Relaxed structures from a DFT study of interstitial H near the interface of amorphous SiO2 on amorphous InGaZnO4 (model 2)

They can include metastable forms and reference structures, such as a clean host or a free molecule. Learned potentials proposed many of the starting structures, and made any amorphous part.

A periodic cell (Ga20HIn20O150Si35Zn20, charge -1), relaxed in r2SCAN:
246
Lattice="11 0 0 0 11 0 0 0 26.7144" pbc="T T T"
In 0.015 9.04 0.049
In 8.435 5.817 0.1
O 3.531 9.066 0.133
Zn 9.043 1.161 0.226
O 7.01 1.465 0.157
O 7.255 3.984 0.533
Zn 10.747 3.516 0.619
O 6.723 6.938 0.721
O 6.845 9.521 0.894
O 9.775 10.547 0.975
Zn 5.953 0.216 1.075
Ga 2.558 10.539 1.093
Zn 2.679 7.586 1.253
O 9.742 7.796 1.254
O 3.982 6.268 1.69
O 4.243 0.052 1.786
O 9.539 2.413 1.755
Zn 2.358 2.567 1.764
O 1.451 9.194 1.799
O 1.028 4.082 2.015
O 1.635 0.86 2.138
O 9.09 5.341 2.094
In 8.525 9.237 2.265
Zn 10.575 0.753 2.442
Zn 10.716 6.572 2.364
In 7.917 3.459 2.584
In 5.745 6.688 2.591
O 1.504 6.858 2.929
O 3.572 3.36 2.952
In 2.865 5.274 3.196
O 6.614 2.002 3.309
O 7.494 7.662 3.447
Ga 4.57 10.272 3.463
O 8.951 10.848 3.518
Ga 1.632 8.612 3.637
O 6.766 5.093 3.653
O 3.538 8.769 3.696
O 6.378 10.21 3.734
In 0.091 3.652 3.83
Ga 8.509 6.003 3.848
Zn 4.844 2.417 4.012
O 0.17 1.662 4.223
Zn 1.928 0.85 4.264
Ga 7.374 0.694 4.414
O 9.152 4.103 4.403
O 4.462 6.288 4.434
O 10.086 6.767 4.423
O 3.877 0.652 4.471
O 0.921 10.04 4.612
Zn 10.091 0.119 5.139
O 1.585 4.686 5.066
Zn 6.902 8.703 5.109
Ga 5.759 5.186 5.347
Ga 3.725 7.742 5.458
O 1.804 7.809 5.543
O 8.649 1.394 5.626
O 4.611 3.659 5.599
O 5.04 9.044 5.947
Ga 2.798 3.641 6.101
In 0.26 6.366 6.138
O 8.349 9.59 6.059
O 6.194 1.004 6.197
O 2.362 1.831 6.222
O 6.678 6.802 6.168
In 9.037 3.307 6.415
O 7.05 4.296 6.448
In 4.323 0.107 6.493
Ga 1.106 9.509 6.463
O 10.99 0.002 6.925
O 3.981 6.707 7.055
O 9.556 5.369 7.184
O 2.709 9.921 7.245
Zn 7.87 0.456 7.256
Zn 6.133 2.733 7.255
Ga 0.898 1.531 7.362
O 10.906 3.077 7.397
Ga 7.743 5.864 7.38
Zn 5.55 7.81 7.499
O 10.907 8.35 7.477
Ga 9.101 8.893 7.543
O 2.817 4.126 7.866
O 8.029 2.337 8.107
O 1.087 6.148 8.246
Ga 2.979 5.943 8.363
O 8.277 7.498 8.455
O 4.45 0.669 8.566
Zn 0.033 4.536 8.689
O 8.432 10.218 8.723
Zn 3.39 2.529 8.832
O 1.708 1.457 9.022
O 5.443 3.092 9.033
O 7.169 5.371 9.127
O 5.413 8.788 9.075
In 3.525 9.793 9.168
Ga 0.692 7.85 9.285
O 2.618 7.811 9.6
Ga 8.589 2.753 9.782
Ga 5.651 4.679 9.938
O 4.075 5.683 9.885
Ga 8.754 6.231 9.886
Zn 9.957 10.656 9.898
O 9.988 1.59 10.048
O 0.599 9.631 10.035
In 7.159 9.018 10.149
O 9.454 4.435 10.212
Ga 0.722 2.079 10.407
O 10.417 7.091 10.421
In 5.24 1.352 10.469
O 1.023 3.914 10.741
O 3.642 2.705 10.831
O 7.412 2.189 11.125
Ga 3.668 7.16 11.108
O 3.558 10.744 11.066
O 7.912 7.197 11.248
O 6.197 10.607 11.307
O 8.867 9.846 11.427
Ga 2.74 4.08 11.548
O 5.9 4.753 11.79
O 5.293 7.795 11.849
In 1.624 10.253 11.77
Zn 10.526 4.495 11.942
O 0.813 1.181 11.982
O 2.85 5.856 12.238
In 9.627 8.062 12.269
O 2.76 8.485 12.335
In 7.798 0.464 12.352
In 4.62 9.666 12.577
Zn 6.86 3.364 12.696
In 6.67 6.422 12.788
O 10.787 6.209 12.997
Zn 1.526 7.232 13.171
O 2.546 3.548 13.324
O 6.19 1.735 13.425
O 0.279 8.991 13.363
O 10.321 3.293 13.595
O 8.03 4.539 13.745
In 1.145 2.022 13.83
H 10.556 6.008 13.92
O 8.235 7.445 13.908
O 2.005 10.907 13.903
In 3.401 5.158 14.247
O 8.293 10.844 14.189
O 5.204 10.493 14.31
O 5.229 6.268 14.439
Si 0.889 9.963 14.562
Si 5.467 1.017 14.699
Si 9.185 3.837 14.658
O 4.066 1.781 15.066
O 2.074 6.606 15.056
O 10.758 10.98 15.118
Si 9.216 10.547 15.431
Si 8.113 7.826 15.482
O 8.525 2.677 15.583
O 3.961 8.308 15.621
O 1.602 2.661 15.7
O 9.94 4.857 15.736
Si 5.231 7.319 15.709
O 6.555 8.215 15.744
O 9.193 8.97 15.808
O 1.413 9.05 15.782
Si 2.456 7.859 16.039
O 6.353 1.226 16.052
Si 3.128 2.555 16.105
O 3.85 4.113 16.204
Si 7.808 1.627 16.601
O 8.362 6.66 16.564
O 8.761 0.341 16.753
O 5.008 6.37 17.007
Si 9.426 5.584 17.112
Si 4.745 4.836 17.411
O 3.164 1.951 17.591
O 6.156 4.119 17.589
O 2.459 7.536 17.608
O 10.55 6.299 18.045
O 7.703 2.178 18.117
O 8.678 4.588 18.124
O 0.746 0.808 18.371
Si 7.408 3.696 18.535
Si 2.034 1.786 18.728
O 3.902 4.719 18.762
O 1.43 3.21 19.202
Si 2.548 7.93 19.17
O 9.898 9.786 19.234
O 2.976 9.461 19.442
Si 10.863 0.079 19.537
Si 10.83 6.574 19.639
O 1.117 7.535 19.788
O 2.919 1.097 19.899
O 3.652 7.043 19.921
O 7.123 3.851 20.1
Si 3.824 5.474 20.199
O 9.921 1.157 20.32
O 0.074 5.141 20.38
O 9.661 7.438 20.377
Si 2.575 10.637 20.495
Si 1.23 4.012 20.597
Si 9.294 9.009 20.572
O 0.977 10.568 20.613
O 7.704 9.082 20.937
O 2.592 4.803 20.986
O 5.185 5.366 21.007
Si 6.431 4.452 21.433
O 0.968 2.891 21.735
Si 9.406 0.609 21.771
O 9.837 9.996 21.801
O 7.784 0.562 21.875
O 3.227 10.541 21.937
O 7.424 5.394 22.247
Si 7.255 10.036 22.207
O 5.841 3.212 22.273
O 5.665 9.896 22.306
O 10.057 1.537 22.914
Si 4.408 10.612 23.018
Si 0.484 2.284 23.155
O 8.799 7.419 23.326
O 9.693 5.029 23.387
O 4.887 1.087 23.451
Si 8.308 5.875 23.513
Si 5.307 2.624 23.658
O 7.875 9.756 23.684
O 1.401 1.228 23.997
O 3.956 3.371 24.203
O 0.519 3.499 24.201
O 0.998 6.016 24.284
O 3.851 9.872 24.323
Si 8.887 8.671 24.36
Si 10.83 4.912 24.504
O 6.476 2.843 24.765
O 3.281 7.32 24.825
O 10.336 9.15 24.806
O 7.614 5.633 24.918
Si 2.097 6.378 25.416
O 5.614 8.39 25.44
Si 4.021 8.664 25.373
Si 1.221 1.276 25.634
Si 3.475 3.522 25.741
O 8.175 8.202 25.763
O 2.77 4.958 25.948
O 10.27 4.918 26.041
O 10.798 1.845 26.157
O 2.393 2.359 26.241
O 1.551 10.816 26.237
Si 6.391 2.925 26.392
Si 6.764 8.292 26.544
O 1.332 7.17 26.593
O 4.779 3.177 26.681

A periodic cell (Ga20HIn20O150Si35Zn20, charge -1), relaxed in r2SCAN:
246
Lattice="11 0 0 0 11 0 0 0 26.7144" pbc="T T T"
In 0.018 9.044 0.025
In 8.45 5.85 0.098
O 3.538 9.06 0.13
Zn 9.035 1.164 0.21
O 7.009 1.488 0.152
O 7.243 4.011 0.534
Zn 10.74 3.521 0.604
O 6.722 6.96 0.709
O 6.842 9.543 0.875
O 9.772 10.547 0.95
Zn 5.959 0.242 1.084
Ga 2.561 10.535 1.082
Zn 2.68 7.585 1.24
O 9.737 7.79 1.218
O 9.537 2.415 1.739
Zn 2.349 2.559 1.749
O 3.979 6.256 1.661
O 4.24 0.061 1.773
O 1.445 9.193 1.781
O 1.026 4.083 2
O 1.63 0.852 2.126
O 9.101 5.344 2.072
In 8.525 9.237 2.234
Zn 10.725 6.577 2.33
Zn 10.574 0.75 2.417
In 7.911 3.462 2.558
In 5.734 6.697 2.565
O 3.559 3.347 2.942
O 1.506 6.859 2.912
In 2.857 5.265 3.162
O 6.61 1.993 3.272
O 7.491 7.668 3.414
Ga 4.567 10.268 3.445
O 8.952 10.846 3.488
O 6.759 5.099 3.615
Ga 1.641 8.617 3.613
O 3.548 8.758 3.655
O 6.377 10.211 3.704
In 0.084 3.648 3.81
Ga 8.506 6.013 3.809
Zn 4.843 2.404 3.986
Zn 1.928 0.858 4.244
O 0.163 1.661 4.198
Ga 7.373 0.687 4.38
O 9.142 4.113 4.361
O 4.441 6.281 4.409
O 10.083 6.793 4.37
O 3.877 0.645 4.455
O 0.926 10.046 4.584
O 1.585 4.691 5.032
Zn 10.085 0.127 5.112
Zn 6.899 8.709 5.078
Ga 5.748 5.185 5.3
Ga 3.733 7.739 5.441
O 1.82 7.825 5.513
O 8.634 1.398 5.589
O 4.615 3.653 5.565
O 5.03 9.056 5.911
O 8.332 9.628 6.025
Ga 2.799 3.638 6.062
In 0.276 6.387 6.058
O 6.655 6.816 6.093
O 6.184 1.02 6.179
O 2.358 1.831 6.187
In 9.004 3.307 6.36
O 7.041 4.309 6.407
Ga 1.112 9.533 6.431
In 4.323 0.111 6.48
O 10.985 0.014 6.894
O 9.542 5.392 7.063
O 3.993 6.73 7.061
Zn 7.856 0.484 7.236
Zn 6.119 2.752 7.221
O 2.703 9.938 7.238
Ga 0.889 1.548 7.329
O 10.902 3.093 7.264
Ga 7.734 5.893 7.294
O 10.902 8.37 7.418
Zn 5.567 7.832 7.476
Ga 9.104 8.939 7.499
O 2.857 4.125 7.822
O 8.03 2.356 8.091
O 1.092 6.153 8.156
Ga 2.977 5.928 8.34
O 8.262 7.523 8.339
Zn 10.93 4.585 8.495
O 4.434 0.71 8.551
O 8.443 10.249 8.703
Zn 3.377 2.531 8.815
O 1.676 1.514 8.991
O 5.485 3.122 9.01
O 7.064 5.481 9.045
O 5.442 8.906 8.989
Ga 0.665 7.868 9.199
In 3.519 9.818 9.159
O 2.575 7.827 9.576
Ga 8.602 2.786 9.771
Ga 8.64 6.297 9.793
Ga 5.625 4.71 9.915
O 4.012 5.668 9.922
Zn 9.941 10.701 9.912
O 10.004 1.633 10.014
O 9.444 4.511 10
O 0.53 9.603 10.023
In 7.136 9.145 10.133
O 10.384 7.019 10.271
In 5.3 1.406 10.413
Ga 0.72 2.154 10.4
O 1.11 3.984 10.658
O 3.707 2.732 10.797
O 3.466 10.738 11.043
Ga 3.507 7.201 11.13
O 7.462 2.233 11.166
O 7.859 7.301 11.177
O 6.174 10.695 11.338
Zn 10.84 5.249 11.383
O 8.853 9.872 11.446
Ga 2.801 4.105 11.521
O 5.157 7.933 11.709
O 6.034 4.802 11.767
In 1.526 10.235 11.778
O 0.897 1.214 11.928
O 2.835 5.857 12.268
In 9.607 8.055 12.294
In 7.809 0.484 12.436
O 2.663 8.486 12.4
In 6.456 6.636 12.644
In 4.509 9.758 12.571
Zn 6.922 3.414 12.719
O 10.733 6.371 12.884
O 2.668 3.507 13.279
Zn 1.392 7.232 13.274
O 0.217 9.127 13.371
O 6.346 1.81 13.583
In 1.24 2.025 13.812
O 10.332 2.834 13.866
H 8.52 5.307 13.878
O 8.156 7.193 13.883
O 8.248 4.379 14.031
O 1.964 10.963 13.96
O 8.292 10.72 14.23
In 3.347 5.138 14.282
O 5.267 10.514 14.261
O 5.189 6.284 14.398
Si 0.859 10.001 14.618
Si 5.518 1.013 14.752
Si 9.412 3.524 14.944
O 4.099 1.752 15.069
O 2.107 6.604 15.108
O 10.717 10.908 15.307
Si 8.141 7.632 15.461
Si 9.183 10.401 15.494
O 1.688 2.752 15.678
Si 5.257 7.28 15.713
O 4.016 8.306 15.678
O 9.219 8.788 15.738
O 8.487 2.524 15.806
O 6.62 8.113 15.768
O 1.462 9.044 15.766
O 10.119 4.567 15.989
Si 3.187 2.552 16.114
Si 2.497 7.866 16.066
O 6.298 1.111 16.178
O 3.956 4.078 16.202
O 8.434 6.43 16.491
O 8.638 0.098 16.847
Si 7.757 1.442 16.762
O 5.086 6.31 16.998
Si 9.484 5.432 17.21
Si 4.803 4.791 17.435
O 3.18 1.935 17.596
O 2.483 7.553 17.637
O 6.182 4.039 17.7
O 10.53 6.264 18.13
O 8.7 4.478 18.239
O 7.669 2.031 18.265
O 0.755 0.81 18.38
Si 7.432 3.578 18.633
Si 2.044 1.79 18.729
O 3.886 4.729 18.741
O 1.44 3.215 19.207
Si 2.563 7.934 19.2
O 9.92 9.775 19.256
Si 10.876 0.078 19.548
O 2.994 9.464 19.476
Si 10.847 6.57 19.705
O 1.129 7.542 19.815
O 2.927 1.106 19.905
O 3.661 7.039 19.948
O 7.173 3.749 20.198
Si 3.846 5.466 20.187
O 9.928 1.158 20.321
O 9.683 7.44 20.441
O 0.115 5.143 20.45
Si 2.584 10.652 20.51
Si 1.266 4.003 20.616
Si 9.308 9.013 20.599
O 0.987 10.577 20.629
O 5.239 5.357 20.937
O 7.713 9.093 20.943
O 2.641 4.774 21
Si 6.435 4.428 21.459
O 1.003 2.869 21.741
Si 9.408 0.622 21.774
O 9.842 10.011 21.82
O 7.786 0.578 21.874
O 3.229 10.576 21.955
Si 7.255 10.052 22.206
O 5.776 3.224 22.294
O 7.403 5.384 22.282
O 5.664 9.912 22.305
O 10.059 1.552 22.915
Si 4.41 10.618 23.032
Si 0.493 2.283 23.157
O 8.787 7.429 23.321
O 9.691 5.04 23.386
O 4.895 1.08 23.504
Si 8.306 5.884 23.522
Si 5.281 2.627 23.684
O 7.873 9.773 23.684
O 1.404 1.227 24.002
O 3.923 3.362 24.222
O 0.522 3.503 24.196
O 1.004 6.018 24.272
Si 8.886 8.685 24.349
O 3.837 9.858 24.318
Si 10.833 4.917 24.496
O 6.46 2.877 24.772
O 3.291 7.304 24.83
O 10.341 9.155 24.785
O 7.622 5.65 24.933
Si 2.094 6.375 25.413
O 5.618 8.396 25.421
Si 4.023 8.656 25.368
Si 1.215 1.271 25.635
Si 3.458 3.522 25.761
O 8.178 8.224 25.756
O 10.278 4.926 26.034
O 2.748 4.954 25.964
O 10.792 1.842 26.148
O 1.549 10.809 26.23
O 2.382 2.353 26.257
Si 6.383 2.947 26.397
Si 6.764 8.312 26.528
O 1.327 7.176 26.582
O 4.768 3.184 26.694

A periodic cell (Ga20HIn20O150Si35Zn20, charge +1), relaxed in r2SCAN:
246
Lattice="11 0 0 0 11 0 0 0 26.7144" pbc="T T T"
In 8.417 5.798 0.078
In 0.008 9.056 0.053
O 3.541 9.078 0.148
Zn 9.041 1.187 0.237
O 7.006 1.476 0.19
Zn 10.759 3.533 0.607
O 7.255 3.98 0.555
O 6.726 6.921 0.739
O 6.826 9.498 0.901
Zn 5.906 0.173 0.96
O 9.764 10.572 0.991
Ga 2.557 10.543 1.095
Zn 2.684 7.595 1.243
O 9.754 7.839 1.298
Zn 2.376 2.575 1.73
O 3.976 6.272 1.709
O 4.243 0.071 1.787
O 9.573 2.445 1.805
O 1.46 9.201 1.816
O 1.044 4.109 2.013
O 9.097 5.363 2.103
O 1.642 0.872 2.159
Zn 10.731 6.58 2.337
In 8.513 9.259 2.26
Zn 10.588 0.751 2.438
In 7.921 3.476 2.589
In 5.748 6.684 2.592
O 3.507 3.339 3.031
O 1.496 6.862 2.96
In 2.848 5.276 3.19
O 6.627 2.052 3.376
O 7.485 7.676 3.459
Ga 4.579 10.289 3.454
O 8.955 10.852 3.536
Ga 1.636 8.622 3.636
O 6.779 5.107 3.667
O 3.543 8.785 3.722
In 0.073 3.629 3.779
Ga 8.518 6.029 3.841
O 6.379 10.224 3.761
Zn 4.845 2.427 4.028
Zn 1.942 0.858 4.244
O 0.185 1.666 4.262
Ga 7.389 0.703 4.409
O 9.175 4.115 4.421
O 4.462 6.286 4.439
O 3.882 0.655 4.483
O 10.078 6.786 4.457
O 0.931 10.04 4.627
Zn 10.106 0.125 5.141
O 1.544 4.678 5.09
Zn 6.898 8.716 5.108
Ga 5.764 5.188 5.347
Ga 3.727 7.746 5.454
O 8.65 1.383 5.645
O 4.609 3.672 5.627
O 1.802 7.805 5.568
O 5.041 9.043 5.969
Ga 2.788 3.645 6.099
In 0.266 6.356 6.13
O 8.335 9.588 6.084
O 6.187 1.005 6.233
O 6.681 6.794 6.178
O 2.383 1.831 6.26
In 9.045 3.296 6.411
O 7.065 4.29 6.443
In 4.32 0.105 6.494
Ga 1.109 9.503 6.467
O 10.991 10.991 6.938
O 3.98 6.709 7.052
Zn 6.139 2.735 7.248
O 9.574 5.362 7.194
Zn 7.866 0.44 7.258
O 2.707 9.925 7.261
Ga 0.902 1.519 7.366
O 10.892 3.051 7.432
Ga 7.756 5.85 7.371
Zn 5.556 7.798 7.492
O 10.904 8.35 7.494
Ga 9.097 8.884 7.552
O 2.795 4.127 7.872
O 8.035 2.331 8.111
O 1.088 6.146 8.244
Ga 2.982 5.943 8.353
O 8.279 7.481 8.455
O 4.442 0.66 8.578
Zn 0.056 4.524 8.687
O 8.417 10.198 8.74
Zn 3.368 2.523 8.823
O 1.691 1.447 9.039
O 5.433 3.088 9.022
O 7.186 5.34 9.116
O 5.421 8.768 9.071
In 3.542 9.776 9.163
Ga 0.686 7.845 9.28
O 2.611 7.816 9.599
Ga 8.584 2.749 9.78
Ga 5.654 4.675 9.923
O 4.098 5.704 9.859
Ga 8.758 6.212 9.876
Zn 9.928 10.645 9.915
O 9.961 1.575 10.108
O 0.56 9.614 10.056
O 9.461 4.422 10.214
In 7.143 8.993 10.163
Ga 0.705 2.06 10.423
O 10.415 7.075 10.411
In 5.235 1.359 10.454
O 1.024 3.896 10.742
O 3.651 2.701 10.822
O 7.377 2.184 11.099
Ga 3.678 7.14 11.106
O 3.543 10.714 11.055
O 7.912 7.181 11.228
O 6.163 10.614 11.268
O 8.816 9.819 11.428
Ga 2.731 4.045 11.57
O 5.914 4.753 11.765
O 5.309 7.81 11.823
In 1.615 10.229 11.763
Zn 10.529 4.481 11.949
O 0.828 1.165 11.994
O 2.874 5.821 12.23
In 7.742 0.46 12.329
In 9.628 8.048 12.261
O 2.764 8.446 12.315
In 4.585 9.653 12.588
Zn 6.856 3.368 12.7
In 6.677 6.414 12.779
O 10.795 6.209 12.984
Zn 1.544 7.202 13.18
O 2.548 3.516 13.332
O 0.281 8.986 13.312
O 6.141 1.747 13.382
O 10.333 3.3 13.582
O 8.057 4.561 13.675
In 1.135 1.983 13.852
H 10.562 6.008 13.908
O 8.237 7.455 13.867
O 2.06 10.838 13.862
O 8.377 10.997 14.137
In 3.398 5.118 14.269
O 5.284 10.479 14.265
O 5.222 6.246 14.389
Si 0.916 9.931 14.531
Si 9.192 3.866 14.635
Si 5.474 1.011 14.686
O 2.083 6.572 15.048
O 4.055 1.719 15.076
O 10.82 10.999 15.066
Si 8.119 7.858 15.444
Si 9.261 10.612 15.383
O 8.498 2.728 15.549
O 3.958 8.287 15.557
O 1.609 2.634 15.696
O 9.936 4.897 15.699
Si 5.232 7.302 15.665
O 6.549 8.207 15.676
O 1.397 8.998 15.742
O 9.185 9.029 15.706
O 6.384 1.224 16.014
Si 2.466 7.835 16.032
Si 3.134 2.519 16.118
O 3.87 4.078 16.173
O 8.397 6.718 16.535
Si 7.827 1.656 16.579
O 8.818 0.394 16.707
O 5.015 6.345 16.949
Si 9.428 5.613 17.096
Si 4.724 4.828 17.408
O 3.16 1.95 17.609
O 2.499 7.55 17.599
O 6.114 4.101 17.655
O 10.554 6.3 18.039
O 7.719 2.19 18.092
O 8.643 4.616 18.071
O 0.746 0.806 18.382
Si 7.414 3.698 18.546
O 3.811 4.763 18.708
Si 2.029 1.784 18.753
O 1.423 3.208 19.217
Si 2.561 7.942 19.172
O 9.886 9.795 19.241
O 2.985 9.473 19.441
Si 10.861 0.078 19.552
Si 10.835 6.582 19.637
O 1.12 7.547 19.76
O 2.917 1.1 19.922
O 3.655 7.053 19.933
O 7.198 3.822 20.123
Si 3.812 5.477 20.175
O 9.927 1.159 20.34
O 0.082 5.153 20.382
O 9.665 7.442 20.375
Si 2.574 10.634 20.508
Si 1.232 4.021 20.608
Si 9.291 9.011 20.582
O 0.976 10.556 20.619
O 5.212 5.325 20.902
O 2.603 4.802 20.991
O 7.702 9.078 20.954
Si 6.448 4.447 21.417
Si 9.41 0.607 21.789
O 0.967 2.912 21.758
O 9.836 9.993 21.815
O 7.789 0.561 21.903
O 3.218 10.53 21.955
O 7.402 5.423 22.241
Si 7.254 10.034 22.221
O 5.843 3.235 22.287
O 5.663 9.903 22.321
O 10.065 1.531 22.935
Si 4.406 10.621 23.024
Si 0.483 2.293 23.168
O 8.818 7.408 23.35
O 9.665 5.005 23.399
O 4.873 1.103 23.452
Si 8.291 5.873 23.51
Si 5.301 2.634 23.66
O 7.861 9.739 23.706
O 1.406 1.244 24.02
O 3.953 3.383 24.22
O 0.51 3.499 24.231
O 0.971 6.027 24.3
O 3.865 9.893 24.349
Si 8.886 8.666 24.37
Si 10.811 4.913 24.505
O 6.462 2.838 24.786
O 3.252 7.337 24.842
O 10.326 9.168 24.828
O 7.582 5.627 24.913
Si 2.074 6.386 25.425
Si 4.016 8.67 25.377
O 5.604 8.362 25.453
Si 1.218 1.288 25.648
Si 3.471 3.541 25.751
O 8.182 8.179 25.784
O 2.754 4.97 25.966
O 10.256 4.928 26.053
O 10.799 1.855 26.193
O 2.392 2.371 26.275
O 1.54 10.827 26.259
Si 6.379 2.931 26.405
Si 6.762 8.267 26.544
O 1.315 7.171 26.619
O 4.77 3.196 26.709

A periodic cell (Ga20HIn20O150Si35Zn20, charge +1), relaxed in r2SCAN:
246
Lattice="11 0 0 0 11 0 0 0 26.7144" pbc="T T T"
In 8.403 5.787 0.095
In 10.99 9.034 0.067
Zn 9.027 1.162 0.24
O 6.991 1.454 0.164
O 3.521 9.051 0.157
O 7.252 3.953 0.543
Zn 10.734 3.516 0.613
O 6.714 6.907 0.755
O 6.79 9.48 0.914
Zn 5.889 0.169 0.96
O 9.741 10.547 1.002
Ga 2.543 10.518 1.105
Zn 2.66 7.562 1.24
O 9.73 7.809 1.301
Zn 2.361 2.553 1.72
O 3.954 6.246 1.709
O 4.229 0.05 1.792
O 9.553 2.416 1.81
O 1.441 9.175 1.821
O 1.026 4.081 2.016
O 9.078 5.333 2.111
O 1.623 0.851 2.159
In 8.485 9.23 2.267
Zn 10.565 0.723 2.447
Zn 10.704 6.559 2.357
In 7.895 3.444 2.587
In 5.723 6.661 2.6
O 3.507 3.319 3.004
O 1.477 6.835 2.963
In 2.829 5.246 3.194
O 6.605 2.012 3.371
O 7.463 7.646 3.473
Ga 4.56 10.264 3.457
Ga 1.619 8.594 3.641
O 8.934 10.812 3.551
O 6.753 5.074 3.663
O 3.523 8.762 3.729
In 0.049 3.598 3.777
Ga 8.491 5.992 3.847
O 6.356 10.189 3.775
Zn 4.822 2.401 4.023
Zn 1.917 0.823 4.24
O 0.167 1.636 4.27
Ga 7.362 0.67 4.42
O 9.148 4.073 4.418
O 4.439 6.26 4.437
O 3.851 0.633 4.48
O 10.054 6.752 4.454
O 0.91 10.01 4.631
O 1.525 4.637 5.093
Zn 6.876 8.687 5.124
Zn 10.088 0.097 5.151
Ga 5.737 5.153 5.346
Ga 3.708 7.72 5.459
O 4.577 3.643 5.623
O 1.779 7.776 5.571
O 8.623 1.336 5.656
O 5.018 9.015 5.987
Ga 2.763 3.614 6.123
In 0.247 6.321 6.121
O 8.289 9.567 6.136
O 6.159 0.972 6.228
O 6.659 6.747 6.172
O 2.377 1.794 6.309
In 9.024 3.238 6.409
O 7.048 4.242 6.429
In 4.282 0.089 6.493
Ga 1.082 9.467 6.474
O 10.966 10.953 6.946
O 3.956 6.677 7.045
Zn 6.12 2.698 7.237
O 9.565 5.292 7.155
Zn 7.827 0.381 7.276
O 2.676 9.905 7.268
Ga 0.886 1.463 7.407
O 10.863 2.983 7.444
Ga 7.751 5.801 7.352
Zn 5.548 7.75 7.494
O 10.877 8.322 7.505
Ga 9.065 8.853 7.597
O 2.763 4.111 7.891
O 8.015 2.267 8.13
O 1.046 6.102 8.232
Ga 2.946 5.939 8.356
O 8.293 7.391 8.416
O 4.424 0.624 8.575
Zn 10.997 4.489 8.642
Zn 3.32 2.498 8.838
O 8.349 10.13 8.806
O 5.384 3.079 8.985
O 1.654 1.405 9.094
O 7.181 5.276 9.099
O 5.402 8.701 9.084
In 3.548 9.724 9.153
Ga 0.647 7.798 9.276
O 2.564 7.781 9.565
Ga 8.56 2.701 9.8
O 4.118 5.734 9.824
Ga 5.632 4.654 9.902
Ga 8.729 6.174 9.859
Zn 9.804 10.62 10.02
O 0.411 9.534 10.123
O 9.935 1.54 10.196
O 9.459 4.382 10.185
In 7.036 8.974 10.285
In 5.251 1.356 10.403
O 10.409 6.986 10.422
Ga 0.683 2.009 10.499
O 3.661 2.663 10.829
O 1.023 3.83 10.834
O 3.497 10.637 11.035
O 7.312 2.166 11.095
Ga 3.711 7.107 11.1
O 7.908 7.159 11.205
O 6.079 10.638 11.313
O 8.703 9.793 11.546
Ga 2.736 3.962 11.629
O 5.874 4.768 11.742
In 1.586 10.155 11.718
Zn 10.515 4.553 11.905
O 5.319 7.867 11.864
O 0.883 1.114 12.084
O 2.937 5.74 12.242
In 9.658 8.037 12.228
O 2.748 8.33 12.246
In 7.604 0.437 12.451
Zn 6.859 3.397 12.647
In 4.438 9.681 12.709
In 6.691 6.421 12.763
O 10.817 6.232 12.998
Zn 1.586 7.12 13.18
O 0.327 8.971 13.316
O 2.592 3.438 13.398
O 6.167 1.855 13.507
O 8.076 4.691 13.512
O 10.341 3.458 13.624
O 8.266 7.497 13.84
O 2.398 10.523 13.775
O 8.958 0.774 13.867
In 0.992 2.08 13.877
H 10.572 6.044 13.923
O 5.6 10.485 14.191
In 3.471 5.066 14.266
O 5.282 6.198 14.393
Si 1.126 9.85 14.481
Si 9.136 4.046 14.582
Si 5.597 0.997 14.771
O 0.14 0.056 14.97
O 2.157 6.516 15.068
Si 9.501 10.998 15.14
O 4.136 1.537 15.233
Si 8.188 8.095 15.347
O 8.952 9.499 15.274
O 8.304 3.022 15.497
O 4.035 8.223 15.593
O 1.636 2.499 15.721
O 9.831 5.086 15.663
Si 5.306 7.221 15.688
O 6.613 8.13 15.73
O 1.455 8.931 15.759
O 6.578 1.147 16.067
Si 3.158 2.421 16.149
Si 2.534 7.774 16.059
O 3.88 3.99 16.158
O 9.169 0.759 16.515
Si 7.966 1.832 16.541
O 8.877 7.265 16.532
O 5.113 6.218 16.943
Si 9.397 5.839 17.067
Si 4.656 4.748 17.437
O 2.571 7.512 17.631
O 3.159 1.954 17.676
O 8.245 5.027 17.848
O 5.918 3.887 17.868
O 7.954 2.395 18.047
O 10.563 6.139 18.142
O 0.749 0.777 18.409
Si 7.4 3.827 18.53
O 3.631 4.847 18.649
Si 2.014 1.766 18.8
Si 2.576 7.919 19.205
O 1.395 3.184 19.263
O 9.867 9.77 19.254
O 2.993 9.454 19.46
Si 10.857 0.044 19.569
Si 10.85 6.538 19.706
O 1.118 7.531 19.753
O 2.894 1.079 19.974
O 3.638 7.041 20.027
O 7.385 3.906 20.133
Si 3.792 5.45 20.159
O 9.93 1.131 20.356
O 9.675 7.416 20.411
O 0.123 5.144 20.502
Si 2.563 10.602 20.537
Si 9.285 8.983 20.601
O 0.965 10.5 20.631
Si 1.254 3.985 20.666
O 5.257 5.234 20.723
O 2.652 4.73 21.035
O 7.695 9.044 20.966
Si 6.496 4.459 21.381
Si 9.396 0.583 21.798
O 0.98 2.861 21.793
O 9.824 9.969 21.832
O 7.774 0.535 21.89
O 3.195 10.482 21.987
Si 7.24 10.011 22.223
O 5.88 3.247 22.251
O 7.334 5.489 22.264
O 5.649 9.876 22.318
O 10.04 1.506 22.951
Si 4.406 10.613 23.028
Si 0.459 2.262 23.193
O 4.883 1.109 23.39
O 9.611 4.987 23.41
O 8.818 7.408 23.376
Si 8.256 5.886 23.531
Si 5.316 2.637 23.62
O 7.842 9.736 23.713
O 1.387 1.22 24.038
O 3.961 3.373 24.189
O 0.467 3.481 24.238
O 0.934 6.01 24.29
Si 8.869 8.672 24.39
O 3.895 9.922 24.386
Si 10.772 4.897 24.506
O 6.468 2.829 24.758
O 3.206 7.358 24.812
O 10.307 9.181 24.846
O 7.55 5.643 24.934
Si 2.05 6.38 25.402
Si 3.997 8.662 25.381
O 5.578 8.316 25.463
Si 1.212 1.271 25.664
Si 3.47 3.532 25.72
O 8.159 8.189 25.799
O 2.755 4.966 25.923
O 10.231 4.913 26.058
O 10.793 1.835 26.21
O 2.388 2.367 26.262
O 1.534 10.81 26.27
Si 6.376 2.915 26.379
O 1.296 7.149 26.61
Si 6.736 8.25 26.555
O 4.768 3.188 26.677
